Relaxed point defects in Sm2SeS2 (Immm)

Each is one defect in a periodic cell, named by the atoms that it adds and removes. Nearby atoms may have rearranged, and its site needn't be the most stable one. Unless it was free, the lattice is the bulk crystal's, which may come from another functional.

One S vacancy (S19Se10Sm20, charge +2), loosely relaxed in r2SCAN:
49
Lattice="-4.1403 10.9436 0 -6.2105 -8.2077 -6.5617 -10.3508 -2.7359 6.5617" pbc="T T T"
Sm -10.503 2.735 -4.684
Sm -6.218 -2.751 -4.56
Sm -10.344 -2.757 -4.499
S -6.076 -5.559 -3.854
S -10.322 -5.48 -3.946
S -10.193 0.077 -3.88
S -6.356 0.094 -3.894
S -12.384 2.695 -2.681
S -12.413 -8.209 -2.592
S -8.238 -2.869 -2.628
S -12.366 -2.731 -2.617
S -4.183 -2.615 -2.648
Sm -8.26 -5.584 -2.06
Sm -12.396 -5.469 -2.087
Sm -16.565 -0.006 -2.146
Sm -12.362 -0.01 -2.12
Sm -4.197 0.104 -2.12
Sm -8.271 -0.34 -1.962
Sm -8.292 5.813 -1.933
Se -14.498 -5.455 -0.009
Se -10.345 -5.525 0.006
Se -18.64 -0.001 0.017
Se -14.448 0.006 -0.049
Se -2.121 0.015 -0.047
Se -10.326 0.052 0.007
Se -6.222 0.064 0.008
Se -10.342 5.411 0.034
Se -2.082 5.447 -0.012
Se -6.212 5.469 0.029
Sm -16.417 0.026 1.874
Sm -12.418 -5.474 2.042
Sm -12.375 0.012 2.083
Sm -8.28 0.022 2.137
Sm -4.186 -0.007 2.096
Sm -12.431 5.458 2.099
Sm -8.279 5.457 2.143
S -12.454 -2.733 2.595
S -8.289 -2.734 2.598
S -12.443 2.737 2.619
S -8.27 2.738 2.636
S -8.258 8.201 2.611
S -16.721 2.666 2.712
S -14.528 0.036 3.872
S -14.534 5.46 3.928
S -10.36 -0.002 3.965
S -10.364 5.472 3.964
Sm -10.366 -2.742 4.407
Sm -14.519 2.744 4.468
Sm -10.361 2.744 4.46

One S vacancy (S19Se10Sm20, charge +1, atomic moments summing to 0.3 μB), loosely relaxed in r2SCAN:
49
Lattice="-4.1403 10.9436 0 -6.2105 -8.2077 -6.5617 -10.3508 -2.7359 6.5617" pbc="T T T"
Sm -10.386 2.735 -4.565
Sm -10.351 -2.745 -4.486
Sm -6.217 -2.74 -4.515
S -10.336 -5.471 -3.945
S -6.152 -5.503 -3.902
S -10.289 0.032 -3.92
S -6.268 0.038 -3.925
S -12.413 -8.213 -2.615
S -8.262 -2.765 -2.606
S -12.397 -2.737 -2.615
S -4.162 -2.71 -2.615
S -12.386 2.72 -2.65
Sm -12.408 -5.477 -2.087
Sm -8.272 -5.519 -2.079
Sm -8.276 -0.138 -2.055
Sm -16.566 -0.006 -2.121
Sm -12.406 -0.004 -2.103
Sm -4.156 0.044 -2.103
Sm -8.283 5.62 -2.032
Se -14.495 -5.473 0
Se -10.348 -5.509 0.002
Se -18.635 0.003 -0.02
Se -14.502 -0.005 -0.009
Se -10.341 0.048 -0.007
Se -2.065 0.021 -0.007
Se -6.217 0.064 -0.006
Se -10.341 5.414 0.005
Se -6.217 5.448 0.011
Se -2.078 5.459 -0.003
Sm -16.527 0.01 1.997
Sm -12.416 -5.476 2.066
Sm -12.409 0.006 2.084
Sm -8.28 0.012 2.105
Sm -4.153 -0.002 2.087
Sm -12.424 5.463 2.088
Sm -8.285 5.464 2.115
S -12.442 -2.737 2.599
S -8.286 -2.735 2.592
S -12.436 2.735 2.618
S -8.276 2.739 2.629
S -8.268 8.208 2.604
S -16.637 2.702 2.658
S -14.526 0.011 3.911
S -10.359 -0.001 3.944
S -14.507 5.464 3.935
S -10.36 5.468 3.953
Sm -10.352 -2.736 4.437
Sm -14.505 2.74 4.47
Sm -10.357 2.738 4.468

One Se vacancy (S20Se9Sm20, charge +2), relaxed in r2SCAN:
49
Lattice="-4.1403 10.9436 0 -6.2105 -8.2077 -6.5617 -10.3508 -2.7359 6.5617" pbc="T T T"
Sm -10.31 -2.661 -4.504
Sm -6.205 -2.746 -4.462
Sm -10.342 2.754 -4.473
S -10.438 -5.464 -4.053
S -10.351 0.031 -3.947
S -6.203 -0.029 -3.939
S -6.209 -5.466 -3.794
S -12.414 -8.239 -2.625
S -4.119 -2.755 -2.607
S -8.3 -2.746 -2.613
S -8.245 2.747 -2.619
S -12.444 2.76 -2.617
S -12.327 -2.746 -2.519
Sm -8.504 -5.471 -2.285
Sm -8.057 5.462 -2.28
Sm -12.457 -5.548 -2.069
Sm -16.563 -0.019 -2.099
Sm -12.396 0.049 -2.055
Sm -8.275 0.012 -2.084
Sm -4.129 0.006 -2.076
Se -10.286 -5.459 -0.004
Se -14.498 -5.441 -0.006
Se -6.215 -0.053 -0.012
Se -18.628 -0.002 -0.006
Se -14.487 -0.025 -0.024
Se -2.067 0.023 0.015
Se -10.339 0.05 0.001
Se -6.269 5.459 -0.007
Sm -16.54 -0.068 2.038
Sm -4.158 -0.052 2.045
Sm -12.456 -5.412 2.067
Sm -12.424 -0.009 2.066
Sm -8.279 -0.014 2.074
Sm -12.638 5.48 2.269
Sm -8.05 5.47 2.274
S -16.478 2.735 2.509
S -12.413 -2.724 2.619
S -8.309 -2.749 2.609
S -8.255 2.744 2.6
S -12.437 2.753 2.595
S -8.251 8.182 2.606
S -10.345 5.466 3.782
S -14.492 -0.015 3.931
S -10.351 0.028 3.93
S -14.567 5.47 4.04
Sm -10.366 -2.67 4.513
Sm -14.45 2.674 4.484
Sm -10.349 2.745 4.451
Se -12.407 2.705 6.557

One Se vacancy (S20Se9Sm20, charge +1, atomic moments summing to 0.2 μB), loosely relaxed in r2SCAN:
49
Lattice="-4.1403 10.9436 0 -6.2105 -8.2077 -6.5617 -10.3508 -2.7359 6.5617" pbc="T T T"
Sm -10.319 -2.7 -4.493
Sm -6.207 -2.743 -4.462
Sm -10.344 2.747 -4.47
S -10.362 -5.474 -3.966
S -10.345 0.015 -3.952
S -6.208 -5.468 -3.856
S -6.206 -0.015 -3.942
S -12.419 -8.224 -2.62
S -12.403 -2.736 -2.607
S -8.29 -2.74 -2.602
S -4.129 -2.746 -2.606
S -12.431 2.749 -2.614
S -8.261 2.741 -2.615
Sm -8.378 -5.468 -2.153
Sm -8.183 5.468 -2.153
Sm -12.445 -5.509 -2.079
Sm -16.561 -0.012 -2.103
Sm -12.407 0.027 -2.078
Sm -8.276 0.007 -2.084
Sm -4.132 0.003 -2.08
Se -14.498 -5.449 -0.004
Se -10.337 -5.445 -0.009
Se -18.628 -0.001 -0.006
Se -14.49 -0.027 -0.018
Se -10.345 0.028 -0.003
Se -6.209 -0.03 -0.007
Se -2.065 0.025 0.008
Se -6.218 5.443 -0.002
Sm -12.438 -5.44 2.077
Sm -16.551 -0.035 2.064
Sm -12.422 -0.005 2.07
Sm -8.278 -0.009 2.074
Sm -4.147 -0.029 2.068
Sm -12.512 5.474 2.141
Sm -8.177 5.467 2.142
S -12.419 -2.729 2.617
S -8.295 -2.743 2.605
S -16.55 2.737 2.595
S -12.426 2.745 2.593
S -8.263 2.738 2.591
S -8.263 8.193 2.604
S -10.347 5.467 3.845
S -14.487 -0.009 3.934
S -10.348 0.013 3.932
S -14.495 5.469 3.956
Sm -10.347 2.741 4.45
Sm -10.355 -2.703 4.487
Sm -14.467 2.702 4.473
Se -12.407 2.711 6.554

One Sm vacancy (S20Se10Sm19, charge -3), loosely relaxed in r2SCAN:
49
Lattice="-4.1403 10.9436 0 -6.2105 -8.2077 -6.5617 -10.3508 -2.7359 6.5617" pbc="T T T"
Sm -6.223 -2.798 -4.421
Sm -10.349 -2.652 -4.42
S -10.362 -5.451 -3.966
S -6.226 -0.013 -3.989
S -6.203 -5.455 -3.944
S -10.36 -0.006 -3.944
S -12.424 -8.21 -2.654
S -12.458 -2.758 -2.594
S -8.278 -2.742 -2.575
S -4.113 -2.726 -2.61
S -12.606 2.735 -2.438
S -8.085 2.745 -2.425
Sm -8.229 -5.541 -2.167
Sm -8.323 0.068 -2.161
Sm -8.325 5.4 -2.157
Sm -12.403 -5.485 -2.103
Sm -16.563 0.013 -2.075
Sm -4.145 0.01 -2.083
Sm -12.376 0.08 -2.149
Se -18.537 -0.03 -0.059
Se -2.158 0.047 -0.067
Se -14.488 -5.469 -0.006
Se -10.356 -5.418 0.003
Se -6.227 -0.062 -0.002
Se -14.474 -0.05 0
Se -10.355 -0.001 0.004
Se -10.354 5.472 0.008
Se -6.2 5.511 -0.002
Se -2.071 5.458 -0.004
Sm -12.421 -5.438 2.099
Sm -16.681 -0.008 2.088
Sm -12.435 -0.016 2.063
Sm -8.268 -0.033 2.055
Sm -4.02 0 2.081
Sm -12.427 5.491 2.078
Sm -8.26 5.466 2.07
S -12.384 -2.719 2.631
S -8.307 -2.745 2.624
S -12.424 2.745 2.613
S -8.287 2.715 2.607
S -16.548 2.766 2.588
S -8.271 8.183 2.573
S -14.491 0.01 3.909
S -10.347 0.001 3.947
S -10.341 5.463 3.924
S -14.484 5.475 3.96
Sm -14.508 2.723 4.474
Sm -10.353 2.727 4.476
Sm -10.343 -2.721 4.647

One Sm vacancy (S20Se10Sm19, charge -2, atomic moments summing to 0.6 μB), loosely relaxed in r2SCAN:
49
Lattice="-4.1403 10.9436 0 -6.2105 -8.2077 -6.5617 -10.3508 -2.7359 6.5617" pbc="T T T"
Sm -6.23 -2.791 -4.435
Sm -10.354 -2.673 -4.44
S -10.355 -5.456 -3.959
S -6.217 -0.007 -3.98
S -6.211 -5.464 -3.93
S -10.356 -0.009 -3.928
S -12.409 -8.221 -2.656
S -12.453 -2.771 -2.603
S -8.289 -2.729 -2.587
S -4.121 -2.71 -2.614
S -12.557 2.728 -2.475
S -8.107 2.759 -2.437
Sm -12.412 -5.495 -2.102
Sm -8.234 -5.505 -2.147
Sm -16.553 0.001 -2.093
Sm -12.377 0.031 -2.137
Sm -4.136 0.027 -2.086
Sm -8.316 0.061 -2.142
Sm -8.326 5.447 -2.143
Se -14.489 -5.466 0.001
Se -10.35 -5.447 -0.006
Se -18.545 -0.084 -0.05
Se -6.234 -0.051 -0.009
Se -14.469 -0.003 -0.004
Se -10.353 0 0.006
Se -2.147 0.044 -0.047
Se -10.357 5.481 0.01
Se -6.209 5.486 -0.005
Se -2.075 5.459 -0.007
Sm -12.416 -5.443 2.1
Sm -16.661 0.004 2.075
Sm -12.427 -0.01 2.075
Sm -8.275 -0.023 2.069
Sm -4.048 0 2.063
Sm -12.427 5.488 2.085
Sm -8.274 5.465 2.075
S -12.386 -2.722 2.625
S -8.308 -2.738 2.633
S -12.42 2.744 2.612
S -8.289 2.725 2.606
S -16.556 2.762 2.592
S -8.262 8.194 2.575
S -14.498 0.022 3.906
S -10.345 5.456 3.933
S -10.345 -0.008 3.954
S -14.484 5.477 3.961
Sm -14.503 2.734 4.469
Sm -10.352 2.721 4.48
Sm -10.354 -2.73 4.623

One interstitial S atom (S21Se10Sm20, charge -2), relaxed in r2SCAN:
51
Lattice="-4.1403 10.9436 0 -6.2105 -8.2077 -6.5617 -10.3508 -2.7359 6.5617" pbc="T T T"
Sm -6.231 -2.716 -4.578
Sm -10.338 -2.742 -4.515
Sm -10.317 2.788 -4.404
S -10.296 -5.485 -3.952
S -6.152 -5.417 -3.921
S -10.349 0.024 -3.942
S -6.209 0.031 -3.943
S -4.123 -2.632 -2.963
S -12.409 -2.677 -2.687
S -12.41 -8.166 -2.584
S -8.242 -2.715 -2.639
S -12.404 2.75 -2.611
S -8.271 2.77 -2.562
Sm -12.416 -5.404 -2.178
Sm -8.222 -5.459 -2.088
Sm -4.112 -0.061 -2.069
Sm -8.264 0.043 -2.093
Sm -16.584 0.024 -1.992
Sm -12.368 0.021 -1.997
Sm -8.245 5.713 -1.899
Se -14.467 -5.441 -0.099
Se -10.335 -5.349 -0.059
Se -10.304 -0.03 0.046
Se -6.208 0.089 0.003
Se -2.02 0.108 0.017
Se -6.011 4.817 -0.007
Se -10.492 4.9 -0.006
S -8.163 7.536 -0.012
Se -18.636 0.019 0.061
Se -14.477 0.003 0.09
Sm -8.253 5.728 1.883
Sm -12.362 -5.464 1.985
Sm -12.397 0.005 2.128
Sm -4.121 -0.032 2.087
Sm -8.246 0.058 2.118
Sm -12.389 5.471 2.052
Sm -16.564 0.036 2.171
S -12.367 -2.721 2.621
S -8.255 -2.711 2.635
S -12.426 2.736 2.608
S -16.56 2.777 2.641
S -8.271 2.784 2.554
S -8.275 8.317 2.952
S -14.486 5.477 3.931
S -10.321 5.533 3.887
S -14.448 -0.034 3.963
S -10.316 0.028 3.984
Sm -10.303 2.809 4.398
Sm -10.328 -2.729 4.485
Sm -14.501 2.719 4.486
Se -12.395 2.844 6.499

One interstitial S atom (S21Se10Sm20, charge -1, atomic moments summing to 0.6 μB), relaxed in r2SCAN:
51
Lattice="-4.1403 10.9436 0 -6.2105 -8.2077 -6.5617 -10.3508 -2.7359 6.5617" pbc="T T T"
Sm -10.506 -2.673 -4.63
Sm -6.244 -2.706 -4.461
Sm -10.363 2.816 -4.47
S -6.227 0.047 -3.957
S -10.356 -5.426 -3.904
S -6.144 -5.411 -3.854
S -10.37 0.082 -3.944
S -8.377 -2.683 -2.701
S -12.441 -8.159 -2.614
S -12.438 -2.679 -2.646
S -4.164 -2.671 -2.635
S -12.434 2.804 -2.615
S -8.305 2.766 -2.648
Sm -12.439 -5.416 -2.086
Sm -8.276 -5.389 -2.092
Sm -16.569 0.033 -2.104
Sm -8.307 0.037 -2.112
Sm -12.436 0.064 -2.107
Sm -4.153 0.054 -2.097
Sm -8.155 5.523 -1.928
Se -14.514 -5.4 0.004
Se -10.362 -5.435 0.005
Se -6.231 0.013 -0.007
Se -18.644 0.065 -0.008
Se -14.507 0.063 -0.008
Se -10.368 0.058 -0.007
Se -2.086 0.108 -0.005
Se -6.187 4.08 -0.007
Se -2.094 5.501 0.003
Se -10.36 5.555 0.004
S -6.261 6.79 0.01
Sm -8.161 5.529 1.933
Sm -12.44 -5.414 2.097
Sm -16.579 0.053 2.089
Sm -12.441 0.087 2.089
Sm -8.301 0.065 2.087
Sm -4.157 0.065 2.087
Sm -12.423 5.506 2.096
S -12.431 -2.668 2.603
S -8.298 -2.684 2.61
S -16.576 2.794 2.648
S -8.318 2.778 2.647
S -8.304 8.283 2.628
S -12.516 2.8 2.7
S -14.495 0.038 3.908
S -10.37 0.064 3.945
S -14.496 5.541 3.935
S -10.289 5.526 3.866
Sm -10.366 -2.681 4.469
Sm -10.387 2.817 4.475
Sm -14.642 2.793 4.629

One interstitial Se atom (S20Se11Sm20, charge -2), relaxed in r2SCAN:
51
Lattice="-4.1403 10.9436 0 -6.2105 -8.2077 -6.5617 -10.3508 -2.7359 6.5617" pbc="T T T"
Sm -6.312 -2.756 -4.662
Sm -10.369 -2.79 -4.518
Sm -10.346 2.749 -4.376
S -10.332 -5.546 -4.028
S -6.16 -5.448 -3.922
S -6.201 -0.056 -3.872
S -10.389 -0.016 -3.911
S -14.53 0.006 -3.448
S -4.17 -2.742 -3.144
S -8.277 -2.757 -2.671
S -12.438 -2.719 -2.699
S -12.397 -8.234 -2.625
S -12.464 2.686 -2.614
S -8.312 2.757 -2.518
Sm -12.437 -5.47 -2.248
Sm -8.284 -5.506 -2.176
Sm -8.283 0.01 -2.073
Sm -4.115 -0.343 -1.912
Sm -16.662 -0.005 -1.912
Sm -12.366 -0.024 -1.919
Sm -8.256 5.784 -1.937
Se -14.491 -5.471 -0.158
Se -10.338 -5.425 -0.113
Se -6.288 0.244 0.019
Se -1.972 0.418 0.039
Se -6.124 4.962 -0.028
Se -10.452 5.177 -0.031
Se -7.964 8.141 -0.016
Se -18.665 -0.1 0.114
Se -10.33 -0.138 0.084
Se -14.514 -0.053 0.152
Sm -12.35 -5.509 1.912
Sm -8.263 5.804 1.894
Sm -4.121 -0.284 1.959
Sm -8.264 0.034 2.125
Sm -12.426 5.462 2.054
Sm -12.456 -0.08 2.19
Sm -16.575 -0.054 2.252
S -8.302 2.786 2.5
S -16.597 2.728 2.619
S -12.451 2.7 2.556
S -12.422 -2.807 2.688
S -8.281 -2.738 2.665
S -14.519 5.429 3.906
S -10.345 5.506 3.859
S -14.472 -0.105 4.034
S -10.334 -0.007 3.991
Sm -10.316 2.776 4.348
Sm -14.524 2.655 4.432
Sm -10.365 -2.766 4.519
Se -12.46 2.831 6.449

One interstitial Se atom (S20Se11Sm20, charge -1, atomic moments summing to 0.6 μB), relaxed in r2SCAN:
51
Lattice="-4.1403 10.9436 0 -6.2105 -8.2077 -6.5617 -10.3508 -2.7359 6.5617" pbc="T T T"
Sm -10.332 -2.726 -4.472
Sm -6.17 -2.703 -4.476
Sm -10.311 2.766 -4.473
S -10.313 0.025 -3.959
S -6.163 0.042 -3.962
S -10.235 -5.435 -3.869
S -6.167 -5.438 -3.927
S -12.453 -2.705 -2.694
S -8.255 -2.692 -2.659
S -12.388 2.744 -2.65
S -8.226 2.748 -2.654
S -12.378 -8.165 -2.61
S -4.079 -2.688 -2.649
Sm -12.36 -5.416 -2.094
Sm -16.521 0.039 -2.098
Sm -12.382 0.017 -2.101
Sm -8.238 0.027 -2.1
Sm -4.098 0.027 -2.097
Sm -8.113 -5.446 -1.953
Sm -8.359 5.504 -1.955
Se -14.445 -5.458 0
Se -18.596 -5.431 -0.002
Se -10.302 -5.41 -0.003
Se -6.192 -4.03 0.007
Se -18.59 0.036 -0.003
Se -14.45 0.036 -0.006
Se -10.309 -0.009 -0.001
Se -2.032 0.036 -0.005
Se -6.169 0.081 -0.009
Se -10.287 4.096 -0.009
Se -6.177 5.471 -0.004
Sm -12.261 5.505 1.95
Sm -8.364 5.508 1.949
Sm -12.361 -5.457 2.084
Sm -12.386 0.042 2.088
Sm -8.238 0.04 2.09
Sm -16.522 0.06 2.089
Sm -4.101 0.05 2.094
S -12.379 -2.704 2.609
S -8.253 -2.68 2.642
S -12.4 2.757 2.645
S -8.232 8.265 2.641
S -16.589 2.777 2.685
S -8.224 2.757 2.653
S -14.454 0.034 3.947
S -10.314 0.023 3.947
S -14.383 5.497 3.875
S -10.312 5.506 3.922
Sm -10.307 -2.728 4.464
Sm -14.468 2.786 4.473
Sm -10.308 2.768 4.471

One interstitial Sm atom (S20Se10Sm21, charge +3), loosely relaxed in r2SCAN:
51
Lattice="-4.1403 10.9436 0 -6.2105 -8.2077 -6.5617 -10.3508 -2.7359 6.5617" pbc="T T T"
Se -8.268 -2.878 -6.464
Sm -10.309 2.83 -4.451
Sm -6.242 -2.756 -4.407
Sm -10.291 -2.853 -4.347
S -10.517 -0.011 -4.29
S -6.206 -0.034 -3.964
S -10.36 -5.502 -3.809
S -6.213 -5.445 -3.823
S -8.277 2.653 -2.654
S -12.43 -8.255 -2.621
S -12.416 -2.769 -2.552
S -12.416 2.716 -2.644
S -8.281 -2.759 -2.513
S -3.989 -2.779 -2.211
Sm -16.591 -0.011 -2.083
Sm -12.418 -0.014 -2.127
Sm -8.247 -0.038 -2.073
Sm -4.189 0.06 -2.137
Sm -8.317 5.326 -2.025
Sm -12.431 -5.504 -1.942
Sm -8.295 -5.534 -1.942
Se -14.486 0.008 -0.082
Se -10.349 0.021 -0.079
Se -18.627 0.056 -0.03
Se -6.221 0.08 -0.024
Se -2.076 0.119 0.001
Sm -6.218 8.17 0.05
Se -6.202 5.284 0.084
Se -10.355 5.356 0.106
Se -14.486 -5.554 0.16
Se -10.358 -5.541 0.162
Sm -16.548 0.002 2.026
Sm -12.409 -0.019 2.018
Sm -8.291 -0.02 2.056
Sm -4.209 0.069 2.136
Sm -12.42 -5.518 2.209
Sm -8.333 5.322 2.218
Sm -12.395 5.424 2.171
S -8.12 8.178 2.28
S -12.426 -2.76 2.623
S -8.29 -2.781 2.599
S -16.567 2.695 2.723
S -12.407 2.725 2.701
S -8.264 2.665 2.739
S -14.478 -0.028 3.885
S -10.366 0.009 3.898
S -10.341 5.459 4.048
S -14.628 5.445 4.335
Sm -10.308 -2.649 4.42
Sm -14.425 2.615 4.507
Sm -10.337 2.694 4.587

One interstitial Sm atom (S20Se10Sm21, charge +2, atomic moments summing to 0.5 μB), relaxed in r2SCAN:
51
Lattice="-4.1403 10.9436 0 -6.2105 -8.2077 -6.5617 -10.3508 -2.7359 6.5617" pbc="T T T"
Se -8.239 -2.891 -6.455
Sm -10.319 2.808 -4.462
Sm -10.317 -2.824 -4.382
Sm -6.213 -2.76 -4.377
S -10.498 -0.01 -4.255
S -6.199 -0.03 -3.951
S -10.367 -5.496 -3.826
S -6.216 -5.45 -3.826
S -12.431 2.718 -2.654
S -8.275 2.655 -2.656
S -12.424 -8.244 -2.632
S -12.425 -2.769 -2.558
S -8.291 -2.763 -2.533
S -3.988 -2.785 -2.231
Sm -16.574 -0.006 -2.094
Sm -12.422 -0.012 -2.134
Sm -8.271 -0.034 -2.102
Sm -4.175 0.028 -2.1
Sm -12.425 -5.502 -1.957
Sm -8.297 -5.53 -1.966
Sm -8.312 5.341 -2.02
Se -14.479 0.019 -0.072
Se -10.356 0.004 -0.073
Se -18.602 0.056 -0.028
Se -6.25 0.097 -0.025
Se -2.054 0.176 -0.003
Se -14.485 -5.537 0.15
Se -6.222 5.235 0.077
Se -10.381 5.358 0.11
Sm -6.214 8.177 0.051
Se -10.361 -5.548 0.15
Sm -16.544 -0.001 2.046
Sm -12.415 -0.027 2.037
Sm -8.295 -0.024 2.057
Sm -4.2 0.056 2.095
Sm -12.418 -5.519 2.208
Sm -8.33 5.338 2.196
Sm -12.415 5.419 2.179
S -8.141 8.18 2.302
S -12.417 -2.762 2.64
S -8.28 -2.784 2.596
S -16.551 2.697 2.733
S -12.413 2.714 2.708
S -8.268 2.667 2.73
S -14.473 -0.036 3.905
S -10.36 0.009 3.911
S -10.349 5.461 4.043
S -14.63 5.44 4.331
Sm -10.298 -2.663 4.443
Sm -14.427 2.621 4.543
Sm -10.335 2.7 4.584

S in place of one Sm atom (S21Se10Sm19, charge +1), loosely relaxed in r2SCAN:
50
Lattice="-4.1403 10.9436 0 -6.2105 -8.2077 -6.5617 -10.3508 -2.7359 6.5617" pbc="T T T"
Sm -6.207 -2.394 -4.679
Sm -10.323 -2.763 -4.501
S -6.299 0.145 -3.959
S -6.212 -5.807 -3.942
S -10.266 -5.533 -3.915
S -10.326 -0.085 -3.902
S -10.318 3.054 -3.826
S -12.352 -8.249 -2.686
S -8.127 -2.808 -2.729
S -4.283 -2.708 -2.727
S -12.389 -2.831 -2.622
S -12.048 2.733 -2.621
S -8.622 2.787 -2.591
Sm -12.408 -5.562 -2.133
Sm -12.358 -0.168 -2.103
Sm -8.346 -0.127 -2.076
Sm -16.567 -0.014 -2.111
Sm -4.13 0.069 -2.082
Sm -8.315 -5.417 -1.988
Sm -8.264 5.634 -1.985
Se -14.482 -5.471 -0.057
Se -10.351 -5.563 0.001
Se -10.346 -0.081 0.011
Se -18.566 0.037 -0.047
Se -6.24 0.028 -0.022
Se -2.147 0.018 -0.045
Se -14.456 0.107 -0.03
Se -6.222 5.373 -0.01
Se -10.358 5.528 0.025
Sm -4.101 -0.041 1.948
Sm -16.591 0.105 1.911
Sm -12.443 -5.437 2.076
Sm -12.435 -0.02 2.095
Sm -8.281 -0.049 2.102
Sm -8.278 5.448 2.115
Sm -12.438 5.478 2.145
S -8.314 -2.755 2.631
S -12.429 -2.738 2.621
S -12.442 2.729 2.581
S -8.264 2.706 2.569
S -8.195 8.201 2.618
S -16.657 2.766 2.651
S -14.571 0.026 3.883
S -10.36 -0.021 3.944
S -10.334 5.445 3.946
S -14.539 5.467 3.948
Sm -14.505 2.736 4.437
Sm -10.349 2.693 4.393
Sm -10.36 -2.743 4.6
Se -12.426 2.71 6.502

S in place of one Sm atom (S21Se10Sm19, charge -1), loosely relaxed in r2SCAN:
50
Lattice="-4.1403 10.9436 0 -6.2105 -8.2077 -6.5617 -10.3508 -2.7359 6.5617" pbc="T T T"
Sm -6.267 -2.662 -4.519
Sm -10.343 -2.645 -4.436
S -7.204 -7.394 -4.289
S -6.247 -0.009 -4.027
S -10.322 -5.425 -3.886
S -10.368 -0.008 -3.917
S -6.236 -5.541 -3.821
S -12.324 -8.208 -2.688
S -4.25 -2.836 -2.681
S -12.431 -2.774 -2.564
S -8.244 -2.679 -2.581
S -12.274 2.839 -2.518
S -8.149 2.762 -2.505
Sm -12.428 -5.516 -2.085
Sm -12.34 -0.076 -2.108
Sm -16.533 0.02 -2.083
Sm -4.161 -0.049 -2.132
Sm -8.33 0.117 -2.13
Sm -8.337 -5.305 -1.96
Sm -8.206 5.352 -1.997
Se -2.199 -0.514 -0.168
Se -18.539 0.002 -0.073
Se -14.502 -5.518 0.005
Se -10.328 -0.032 0.028
Se -6.193 0.021 -0.002
Se -14.43 0.09 -0.01
Se -2.078 5.401 -0.018
Se -10.351 5.483 0.044
Se -6.176 5.465 0.042
Se -10.372 -5.486 0.05
Sm -4.003 0.073 1.977
Sm -12.45 -5.492 2.135
Sm -12.417 -0.057 2.093
Sm -16.667 0.01 2.053
Sm -8.242 -0.039 2.083
Sm -8.266 5.498 2.118
Sm -12.41 5.463 2.15
S -12.396 -2.771 2.611
S -8.286 -2.759 2.624
S -16.563 2.735 2.627
S -12.412 2.708 2.616
S -8.265 2.723 2.608
S -8.194 8.238 2.613
S -14.494 -0.047 3.922
S -10.328 -0.043 3.964
S -14.486 5.419 3.964
S -10.319 5.449 3.966
Sm -14.488 2.671 4.461
Sm -10.336 2.688 4.451
Sm -10.326 -2.79 4.604

S in place of one Sm atom (S21Se10Sm19, charge -3), loosely relaxed in r2SCAN:
50
Lattice="-4.1403 10.9436 0 -6.2105 -8.2077 -6.5617 -10.3508 -2.7359 6.5617" pbc="T T T"
Sm -6.174 -2.774 -4.452
Sm -10.287 -2.711 -4.453
S -10.314 -5.487 -3.967
S -6.093 -5.405 -4.003
S -10.252 -0.099 -3.981
S -6.194 -0.011 -4.008
S -11.853 2.711 -3.234
S -12.483 -8.206 -2.66
S -8.223 -2.787 -2.582
S -12.411 -2.743 -2.632
S -4.065 -2.711 -2.627
S -8.043 2.738 -2.439
Sm -8.144 -5.573 -2.226
Sm -12.318 0.093 -2.207
Sm -8.261 0.052 -2.177
Sm -8.259 5.411 -2.192
Sm -12.375 -5.478 -2.113
Sm -16.542 0.005 -2.094
Sm -4.109 0.024 -2.101
S -13.305 2.729 -1.722
Se -18.518 -0.022 -0.08
Se -2.142 0.085 -0.108
Se -14.455 -5.448 -0.037
Se -10.337 -5.246 -0.015
Se -14.461 -0.237 -0.02
Se -6.179 -0.082 -0.002
Se -10.336 0.047 -0.048
Se -10.313 5.409 -0.035
Se -6.154 5.503 -0.027
Sm -12.426 -0.018 2.022
Sm -8.252 -0.021 2.02
Sm -12.408 5.509 2.036
Sm -8.22 5.472 2.043
Sm -12.382 -5.421 2.069
Sm -16.65 -0.014 2.058
Sm -4.003 -0.009 2.107
S -16.496 2.768 2.544
S -8.231 8.196 2.55
S -12.356 -2.712 2.604
S -8.285 -2.731 2.596
S -8.249 2.737 2.578
S -12.394 2.755 2.569
S -14.46 0.03 3.879
S -10.332 0.009 3.901
S -14.45 5.487 3.932
S -10.316 5.46 3.875
Sm -14.464 2.738 4.443
Sm -10.321 2.729 4.441
Sm -10.33 -2.707 4.623
Se -12.376 2.717 6.521

S in place of one Sm atom (S21Se10Sm19, charge -2, atomic moments summing to 0.7 μB), loosely relaxed in r2SCAN:
50
Lattice="-4.1403 10.9436 0 -6.2105 -8.2077 -6.5617 -10.3508 -2.7359 6.5617" pbc="T T T"
Sm -6.169 -2.765 -4.457
Sm -10.293 -2.722 -4.47
S -10.305 -5.505 -3.966
S -6.105 -5.395 -3.995
S -10.262 -0.082 -3.991
S -6.175 0.004 -3.991
S -11.854 2.68 -3.283
S -12.45 -8.218 -2.65
S -12.414 -2.758 -2.64
S -8.236 -2.767 -2.591
S -4.068 -2.702 -2.618
S -8.086 2.748 -2.457
Sm -8.138 -5.519 -2.217
Sm -12.331 0.003 -2.221
Sm -8.276 0.061 -2.173
Sm -8.261 5.428 -2.182
Sm -12.371 -5.483 -2.105
Sm -16.544 -0.011 -2.099
Sm -4.119 0.028 -2.107
S -13.276 2.726 -1.787
Se -18.515 -0.036 -0.073
Se -2.127 0.07 -0.063
Se -14.45 -5.439 -0.032
Se -10.332 -5.263 -0.013
Se -14.432 -0.162 -0.027
Se -6.192 -0.062 -0.013
Se -10.343 0.044 -0.045
Se -10.319 5.41 -0.036
Se -6.158 5.495 -0.027
Sm -8.263 -0.012 2.033
Sm -4.082 -0.032 2.035
Sm -12.405 5.498 2.039
Sm -8.231 5.456 2.027
Sm -12.381 -5.423 2.079
Sm -16.656 0.01 2.081
Sm -12.407 -0.009 2.056
S -8.238 8.188 2.543
S -12.353 -2.705 2.635
S -8.275 -2.728 2.599
S -8.24 2.73 2.586
S -16.497 2.771 2.553
S -12.391 2.753 2.575
S -14.466 0.028 3.893
S -10.319 0.003 3.921
S -14.442 5.487 3.935
S -10.31 5.46 3.878
Sm -14.462 2.741 4.45
Sm -10.317 2.733 4.448
Sm -10.291 -2.72 4.605
Se -12.375 2.722 6.529
